Relaxed crystal structures

KSmGeSe4 (P21), relaxed in PBE:
{"group": "P2_1", "cell": {"a": 6.89, "b": 7.109, "c": 9.147, "beta": 107.63}, "sites": [["K", "2a", 0.2457, 0, 0.4379], ["Sm", "2a", 0.2712, 0.004, 0.949], ["Ge", "2a", 0.277, 0.4699, 0.1736], ["Se", "2a", 0.0654, 0.3973, 0.9218], ["Se", "2a", 0.0733, 0.4661, 0.3385], ["Se", "2a", 0.4669, 0.7311, 0.7758], ["Se", "2a", 0.4856, 0.7447, 0.2062]]}

K2PtSe2 (Immm), relaxed in PBE:
{"group": "Immm", "cell": {"a": 9.89, "b": 7.447, "c": 3.808}, "sites": [["Pt", "2a", 0, 0, 0], ["K", "4f", 0.2992, 0, 0.5], ["Se", "4h", 0, 0.2193, 0.5]]}

K2CuNbSe4 (Fddd), relaxed in PBE:
{"group": "Fddd", "origin": 2, "cell": {"a": 5.721, "b": 13.871, "c": 24.553}, "sites": [["Nb", "8a", 0.125, 0.125, 0.125], ["Cu", "8b", 0.625, 0.125, 0.125], ["K", "16g", 0.125, 0.125, 0.4446], ["Se", "32h", 0.8775, 0.2267, 0.1815]]}

KScSe2 (R-3m), relaxed in PBE:
{"group": "R-3m", "cell": {"a": 4.012, "c": 22.848}, "sites": [["K", "3a", 0, 0, 0], ["Sc", "3b", 0, 0, 0.5], ["Se", "6c", 0, 0, 0.2317]]}

K2TiSe3 (Cmc21), relaxed in PBE:
{"group": "Cmc2_1", "cell": {"a": 12.489, "b": 8.706, "c": 6.873}, "sites": [["Ti", "4a", 0, 0.0859, 0.26], ["Se", "4a", 0, 0.3544, 0.2923], ["Se", "8b", 0.138, 0.0134, -0.0017], ["K", "8b", 0.159, 0.6661, 0.2319]]}

K2ZrSe3 (Cmc21), relaxed in PBE:
{"group": "Cmc2_1", "cell": {"a": 12.988, "b": 8.632, "c": 7.206}, "sites": [["Zr", "4a", 0, 0.0892, 0.26], ["Se", "4a", 0, 0.371, 0.3277], ["Se", "8b", 0.1396, 0.0267, -0.0082], ["K", "8b", 0.1601, 0.6609, 0.2135]]}

K2ZrSe3 (C2/m), relaxed in PBE:
{"group": "C2/m", "cell": {"a": 7.288, "b": 12.653, "c": 8.049, "beta": 108.19}, "sites": [["Zr", "4g", 0, 0.1688, 0], ["K", "2b", 0, 0.5, 0], ["K", "2c", 0, 0, 0.5], ["K", "4h", 0, 0.3468, 0.5], ["Se", "4i", 0.1862, 0, 0.1991], ["Se", "8j", 0.261, 0.3085, 0.2029]]}

K3NbSe4 (I-43m), relaxed in PBE:
{"group": "I-43m", "cell": {"a": 8.142}, "sites": [["Nb", "2a", 0, 0, 0], ["K", "6b", 0, 0.5, 0.5], ["Se", "8c", 0.1722, 0.1722, 0.1722]]}

KPt2Se3 (R-3m), relaxed in PBE:
{"group": "R-3m", "cell": {"a": 7.534, "c": 19.689}, "sites": [["Pt", "3a", 0, 0, 0], ["Pt", "9e", 0.5, 0, 0], ["K", "6c", 0, 0, 0.2004], ["Se", "18h", 0.171, 0.829, 0.0623]]}
